Relaxed structures from a DFT study of the bcc W(110) / 7 atomic planes of N-terminated rock-salt TiN(111) / bcc Mo(110) junction

They can include metastable forms and reference structures, such as a clean host or a free molecule. Learned potentials proposed many of the starting structures, and made any amorphous part.

One of the parted halves (Mo50), relaxed in r2SCAN with the first 20 atoms held:
50
Lattice="5.218 0 0 -2.4111 13.4403 0 0 0 42" pbc="T T F"
Mo 0.594 1.185 32.148
Mo 2.962 2.529 32.148
Mo 0.112 3.873 32.148
Mo 2.48 5.218 32.148
Mo -0.37 6.562 32.148
Mo 1.998 7.906 32.148
Mo -0.852 9.25 32.148
Mo 1.516 10.594 32.148
Mo -1.335 11.938 32.148
Mo 1.033 13.282 32.148
Mo 2.019 0.513 34.377
Mo 4.387 1.857 34.377
Mo 1.537 3.201 34.377
Mo 3.905 4.545 34.377
Mo 1.055 5.89 34.377
Mo 3.423 7.234 34.377
Mo 0.573 8.578 34.377
Mo 2.941 9.922 34.377
Mo 0.091 11.266 34.377
Mo 2.458 12.61 34.377
Mo 2.018 0.515 25.555
Mo 4.386 1.857 25.555
Mo 1.535 3.204 25.555
Mo 3.904 4.546 25.556
Mo 1.053 5.892 25.556
Mo 3.421 7.233 25.556
Mo 0.57 8.579 25.555
Mo 2.938 9.922 25.555
Mo 0.088 11.267 25.555
Mo 2.456 12.61 25.556
Mo 0.593 1.186 27.677
Mo 2.961 2.53 27.677
Mo 0.111 3.874 27.677
Mo 2.479 5.218 27.677
Mo -0.371 6.562 27.677
Mo 1.997 7.906 27.677
Mo -0.854 9.251 27.677
Mo 1.514 10.595 27.677
Mo -1.336 11.938 27.677
Mo 1.032 13.283 27.677
Mo 2.019 0.514 29.918
Mo 4.387 1.858 29.918
Mo 1.536 3.202 29.918
Mo 3.905 4.546 29.918
Mo 1.054 5.89 29.918
Mo 3.422 7.234 29.919
Mo 0.572 8.578 29.918
Mo 2.94 9.922 29.918
Mo 0.09 11.266 29.918
Mo 2.458 12.61 29.918
